Relaxed surfaces of CuV6O15 (P1)

Miller indices refer to the conventional cell with roughly a = 7.4 Å, b = 7.9 Å, c = 10.3 Å, alpha = 106.7°, beta = 90.0°, gamma = 103.4°. A slab's termination, or an adsorbate's site, needn't be the most stable one. Unless it was free, the lattice is the bulk crystal's, which may come from another functional.

A (100) slab (6 Cu, 90 O and 36 V atoms, net moment 1.9 μB), relaxed in r2SCAN with the first 30 atoms held:
132
Lattice="7.7717 0 0 -2.7926 9.6719 0 0 0 35.3189" pbc="T T F"
O 4.694 3.33 15.432
O 5.854 0.885 15.686
O 4.841 6.105 15.664
V 5.859 4.388 15.764
V 7.345 1.327 15.941
O -0.49 3.126 16.007
O -2.149 9.315 16.055
O -0.213 5.711 16.27
O 2.08 2.609 16.407
V 1.387 4.066 16.523
O 2.707 5.199 16.934
V 4.009 6.333 17.344
O 3.309 7.793 17.408
O 5.631 4.67 17.601
O -0.142 1.094 17.793
O -1.832 7.279 17.85
V -1.873 9.074 17.891
V -0.432 6.007 18.109
O -0.344 9.469 18.143
O 0.586 4.275 18.214
Cu 1.626 8.669 18.247
O 0.767 7.042 18.409
O 5.19 0.573 18.87
O 3.837 3.036 18.874
O 4.024 5.793 19.136
V 4.971 4.05 19.243
V 6.625 1.094 19.384
O 6.449 2.866 19.516
O 4.965 9.147 19.546
O -0.97 5.498 19.79
O 1.035 8.229 7.088
O 4.653 1.23 7.351
O 3.009 5.658 7.613
V 3.477 0.203 7.815
O 1.897 1.106 7.783
V 2.26 7.226 7.944
O 6.478 4.231 8.014
Cu 5.544 2.612 8.329
O 3.356 8.222 8.47
O 1.249 3.838 8.79
O -1.084 6.744 8.803
O -0.489 1.812 8.911
V -0.274 5.144 8.893
V 1.099 2.075 9.03
O 3.894 3.425 9.122
V 3.135 4.849 9.338
O 1.407 6.401 9.317
O 3.607 0.019 9.477
O 4.392 5.917 9.877
V -1.965 6.971 10.377
O 5.256 8.449 10.403
O -0.558 4.96 10.562
O 1.601 1.525 10.694
O 2.292 4.846 11.101
O -0.047 7.752 11.077
V 1.338 6.583 11.232
V 0.047 9.622 11.203
O 2.562 7.565 11.54
O 6.863 1.044 11.949
O 5.413 3.471 11.985
O 4.146 0.251 12.095
O 5.721 6.282 12.127
V -1.21 4.49 12.294
V 0.53 1.581 12.407
O 0.329 3.357 12.493
Cu 3.124 9.14 12.475
O -1.236 9.633 12.616
O 0.749 5.916 12.818
V 2.2 4.327 12.994
O 2.762 2.815 13.241
O 3.558 5.459 13.418
O 4.261 8.08 13.673
V 4.86 6.556 13.811
O -1.355 4.896 14.096
O 0.449 1.25 14.275
O -0.999 7.499 14.322
V -1.211 9.279 14.434
V 0.458 6.319 14.647
O 1.414 4.596 14.741
O 3.025 0.189 14.869
Cu 3.521 1.977 15.014
O 1.576 7.357 15.012
V 0.569 3.786 20.029
O 1.168 2.318 20.146
O 1.895 4.94 20.434
O 2.619 7.538 20.7
V 3.198 6.06 20.816
O 4.803 4.373 21.079
O 6.558 0.684 21.229
O 5.12 6.982 21.337
V 4.972 8.755 21.391
V -1.182 5.775 21.612
O -0.262 4.036 21.656
O -1.334 9.271 21.816
O -0.069 6.796 22.023
O 3.062 2.805 22.428
Cu 2.23 1.151 22.509
O 3.216 5.603 22.644
O 4.174 0.327 22.729
V 4.219 3.882 22.748
V 5.711 0.751 22.887
O 5.626 2.553 23.016
O 4.083 8.815 23.061
O 0.471 1.943 23.232
V -0.295 3.359 23.409
O 5.98 5.08 23.389
O 1 4.655 23.813
V 2.268 5.643 24.298
O 1.709 7.168 24.495
O 3.836 4.298 24.586
O 6.108 0.565 24.735
O 4.493 6.857 24.935
V 4.562 8.666 24.906
O -1.617 8.961 24.984
V 5.671 5.569 25.143
O -0.76 3.36 25.3
O 2.146 2.257 25.423
Cu 0.167 8.124 25.42
O -0.778 6.422 25.538
V 3.224 3.22 26.045
O 4.685 2.274 26.069
O 2.144 5.061 26.143
V 5.483 0.492 26.424
O 1.26 9.368 26.507
O 3.937 8.879 26.57
O 5.299 4.694 26.721
V 6.399 3.283 26.859
O 6.317 1.666 27.601
O 2.765 3.329 27.839
O -0.097 3.994 27.829
V 1.597 4.623 27.773
O 1.849 5.732 28.863

A (01-2) slab (6 Cu, 90 O and 36 V atoms, net moment 2.6 μB), relaxed in r2SCAN with the first 52 atoms held:
132
Lattice="7.1882 0 0 -3.5873 15.5937 0 0 0 28.2025" pbc="T T F"
V 0.394 15.572 11.445
V 0.397 0.082 11.47
O 4.008 13.278 11.469
O 0.402 13.359 11.461
O 0.371 1.644 11.562
O 4 1.583 11.556
Cu 4.044 3.366 11.96
O 0.554 9.154 12.025
O 2.156 6.59 12.126
O -1.396 6.767 12.096
O 3.911 9.088 12.077
V 3.986 6.425 12.541
V 0.341 6.291 12.607
O 4.063 4.883 13.014
O 0.208 4.827 13.236
O -1.383 13.139 13.17
O 2.209 13.18 13.245
O -3.179 15.199 13.323
O 0.394 15.192 13.324
V 0.436 9.514 13.6
V 4.003 9.486 13.616
O 0.416 11.287 13.682
O 4.013 11.285 13.694
V 4.025 13.045 13.751
V 0.399 13.073 13.752
O 0.419 7.352 14.054
O 3.994 7.386 14.055
O -1.369 9.392 14.141
O 4.155 2.115 14.217
O 2.211 9.426 14.188
O 0.232 2.097 14.332
V 0.366 0.57 14.825
V 4.03 0.651 14.785
Cu -0.085 3.779 15.066
O 5.78 0.159 15.297
O 2.203 0.412 15.252
O 0.232 13.448 15.316
O -2.979 13.458 15.307
O 4.084 5.334 15.787
O 0.384 5.382 15.854
V 4.026 6.896 15.902
V 0.44 6.992 15.929
O 0.432 9.22 15.919
O 4.007 9.273 15.916
O 2.232 7.334 16.149
O -1.374 7.415 16.141
V -1.383 9.627 16.126
V 2.222 9.731 16.151
O -1.364 11.232 16.236
O 2.195 11.293 16.242
Cu -1.319 13.015 16.641
O 5.966 3.209 16.705
O 0.487 12.801 7.295
O 4.045 12.767 7.299
O -1.371 15.011 7.423
O 2.251 15.072 7.424
V -1.44 12.605 7.798
V 2.156 12.563 7.834
O -1.35 11.031 8.203
O 2.174 10.999 8.282
O 4.003 3.61 8.595
O 5.811 5.508 8.745
O 2.247 1.707 8.779
O 5.803 1.727 8.831
O 0.414 3.594 8.806
O 2.214 5.484 8.787
V 2.211 0.02 8.906
V 5.813 0.035 8.915
V 5.618 3.613 9.121
V 2.075 3.582 9.167
O -1.407 13.318 9.399
O 2.206 13.33 9.415
O -1.278 8.09 9.45
O 2.08 8.071 9.491
O -3.172 15.423 9.508
O 0.418 15.382 9.499
Cu -1.262 9.906 9.768
Cu 2.067 9.88 9.896
V -1.373 6.579 10.059
V 2.164 6.556 10.095
O 0.378 6.206 10.638
O 3.992 6.406 10.596
O 5.532 3.797 10.727
O 2.279 3.709 10.764
O -1.343 11.272 11.003
O 2.164 11.308 11.049
V -1.39 12.888 11.197
V 2.213 12.924 11.221
O -1.402 15.198 11.229
O 2.216 15.184 11.247
O 0.396 0.646 16.817
O 4.009 0.775 16.805
O 2.118 3.062 16.981
V 2.22 0.438 17.193
V 5.778 0.232 17.27
O -1.318 14.494 17.69
O 2.14 14.319 17.849
O 0.427 7.241 17.902
O 4.027 7.201 17.882
O -1.388 9.21 18.014
O 2.21 9.268 18.011
V 5.846 3.73 18.244
O 5.833 5.409 18.206
V -1.368 7.248 18.414
V 2.199 3.53 18.507
V 2.235 7.087 18.464
O 2.214 5.355 18.556
O 2.2 1.288 18.833
O 5.811 1.112 18.882
O 4.171 3.495 18.998
O 0.272 3.518 19.075
O -1.403 11.573 19.196
O 2.255 11.526 19.449
Cu 2.217 13.336 19.509
V 2.145 9.906 19.641
V -1.436 10.047 19.608
O -1.358 7.49 19.974
O 2.263 7.654 19.971
O 0.449 9.754 20.134
O 4.113 9.75 20.161
V 2.219 0.796 20.541
O -1.367 14.821 20.544
V 5.808 0.839 20.608
O 2.233 3.105 20.597
O 2.222 14.787 20.667
V 4.037 3.309 20.903
O 5.805 2.778 21.02
V 0.422 3.268 21.002
O 3.912 1.259 21.13
O 0.53 1.256 21.167
O 4.064 4.571 21.831
O 0.425 4.421 22.063

A (100) slab (4 Cu, 60 O and 24 V atoms, net moment 1.9 μB), relaxed in r2SCAN with the first 31 atoms held:
88
Lattice="7.7717 0 0 -2.7926 9.6719 0 0 0 28.0571" pbc="T T F"
O 2.287 0.154 11.445
O 1.153 3.636 11.396
O 1.43 6.221 11.659
O 3.723 3.12 11.797
V 3.03 4.576 11.912
O 4.35 5.709 12.323
V 5.652 6.843 12.733
O 4.952 8.303 12.797
O -0.498 5.18 12.99
O 1.501 1.604 13.182
O -0.189 7.789 13.24
V -0.23 9.584 13.28
O 4.092 0.307 13.532
V 1.211 6.517 13.498
O 2.229 4.785 13.603
Cu 3.269 9.179 13.636
O 2.41 7.552 13.798
O 6.833 1.083 14.259
O 5.48 3.546 14.264
O 5.667 6.303 14.525
V -1.158 4.56 14.632
V 0.497 1.604 14.773
O 0.321 3.376 14.905
O -1.164 9.657 14.936
O 0.673 6.008 15.179
V 2.221 4.336 15.439
O 2.801 2.838 15.655
O 3.536 5.445 15.817
O 4.267 8.062 16.075
V 4.868 6.594 16.204
O -1.356 4.896 16.449
O 0.567 4.805 6.483
O 1.046 1.775 7.077
O 2.942 3.715 7.537
O -0.527 7.1 7.568
V 0.644 5.8 7.705
V 2.338 2.043 7.92
O 3.34 0.586 8.004
O 2.235 6.484 8.175
O 5.074 5.997 8.547
V 4.015 4.593 8.675
O 4.905 3.347 9.134
V -1.401 7.117 9.158
O -1.954 8.596 9.224
O 0.152 5.243 9.317
O 2.046 1.81 9.672
V 3.24 0.123 9.775
O 0.61 8.006 9.761
V 2.075 6.859 9.982
O 3.022 5.058 10.092
O 4.675 0.605 10.333
O 3.247 7.822 10.351
Cu 5.422 2.212 10.846
O -1.325 6.569 10.975
O -0.343 1.392 11.147
O 6.339 3.794 11.102
V -0.27 4.886 11.162
V 1.176 1.83 11.366
O 0.426 1.193 16.651
O -1.035 7.49 16.688
V -1.214 9.274 16.726
V 0.474 6.337 16.97
O 1.451 4.623 17.225
O 1.575 7.414 17.247
O 2.995 0.132 17.287
Cu 3.859 1.702 17.792
O 4.613 3.386 17.929
O 5.754 0.914 18.083
O 4.723 6.199 18.08
V 5.83 4.408 18.186
V 7.284 1.319 18.349
O -2.275 9.135 18.312
O -0.562 3.079 18.399
O -0.153 5.848 18.749
O 2.124 2.436 18.777
V 1.569 3.944 18.951
O 2.938 4.872 19.619
V 3.908 6.386 19.636
O 2.644 7.44 19.658
V -2.067 9.066 20.04
O 5.632 4.922 20.134
O -0.159 0.895 20.168
Cu 1.008 7.991 20.288
V -0.464 5.399 20.408
O -0.457 9.169 20.39
O 0.635 4.038 20.516
O 5.038 7.532 20.587
O -0.02 6.599 21.421
